Relaxed structures from a DFT study of the etch step XeF2(g) → F (on 3 Ti) + XeF (near the surface, with no covalent bond to it) (XeF2 breaking its Xe-F bond) on bare TiN(111), ending in Ti

They can include metastable forms and reference structures, such as a clean host or a free molecule. Learned potentials proposed many of the starting structures, and made any amorphous part.

A slab (N36O12Ti48, net moment 9.3 μB), relaxed in r2SCAN+rVV10 with the first 48 atoms held:
96
Lattice="10.3475 0 0 -5.1737 8.9612 0 0 0 27.5" pbc="T T F"
O 1.725 0 6
O 6.898 0 6
O -0.862 1.494 6
O 4.311 1.494 6
O 1.725 2.987 6
O 6.898 2.987 6
O -0.862 4.481 6
O 4.311 4.481 6
O -3.449 5.974 6
O 1.725 5.974 6
O -0.862 7.468 6
O 4.312 7.468 6
Ti 3.449 0 6.95
Ti 8.623 0 6.95
Ti 0.862 1.494 6.95
Ti 6.036 1.494 6.95
Ti -1.725 2.987 6.95
Ti 3.449 2.987 6.95
Ti 0.862 4.481 6.95
Ti 6.036 4.481 6.95
Ti -1.725 5.974 6.95
Ti 3.449 5.974 6.95
Ti -4.311 7.468 6.95
Ti 0.862 7.468 6.95
N 0 0 8.169
N 5.174 0 8.169
N 2.587 1.494 8.169
N 7.761 1.494 8.169
N 0 2.987 8.169
N 5.174 2.987 8.169
N -2.587 4.481 8.169
N 2.587 4.481 8.169
N 0 5.974 8.169
N 5.174 5.974 8.169
N -2.587 7.468 8.169
N 2.587 7.468 8.169
Ti 1.725 0 9.389
Ti 6.898 0 9.389
Ti -0.862 1.494 9.389
Ti 4.311 1.494 9.389
Ti 1.725 2.987 9.389
Ti 6.898 2.987 9.389
Ti -0.862 4.481 9.389
Ti 4.311 4.481 9.389
Ti -3.449 5.974 9.389
Ti 1.725 5.974 9.389
Ti -0.862 7.468 9.389
Ti 4.312 7.468 9.389
N 3.449 0 10.628
N 8.623 0 10.627
N 0.862 1.493 10.626
N 6.036 1.493 10.628
N -1.725 2.987 10.628
N 3.449 2.987 10.626
N 0.862 4.481 10.629
N 6.036 4.48 10.626
N -1.725 5.974 10.626
N 3.449 5.975 10.627
N -4.312 7.467 10.628
N 0.862 7.467 10.627
Ti 0 0 11.865
Ti 2.586 1.494 11.865
Ti 7.761 1.492 11.866
Ti 0 2.986 11.865
Ti 5.172 2.987 11.866
Ti 2.587 4.479 11.865
Ti 7.759 4.48 11.866
Ti -0.001 5.974 11.865
Ti 5.173 5.972 11.866
Ti -2.587 7.466 11.866
Ti 2.587 7.468 11.864
Ti 0 8.959 11.865
N 1.724 0 13.082
N 6.898 0 13.083
N -0.862 1.493 13.084
N 4.312 1.493 13.082
N 1.724 2.988 13.083
N 6.898 2.987 13.083
N -0.863 4.48 13.082
N 4.311 4.48 13.085
N -3.449 5.974 13.084
N 1.725 5.974 13.081
N -0.863 7.468 13.084
N 4.311 7.468 13.082
Ti 3.449 0.001 14.208
Ti 8.623 0 14.208
Ti 0.863 1.494 14.208
Ti 6.036 1.493 14.208
Ti -1.725 2.987 14.208
Ti 3.449 2.987 14.208
Ti 0.863 4.481 14.207
Ti 6.036 4.482 14.21
Ti -1.724 5.974 14.208
Ti 3.45 5.974 14.207
Ti 0.862 7.467 14.207
Ti 6.035 7.468 14.208
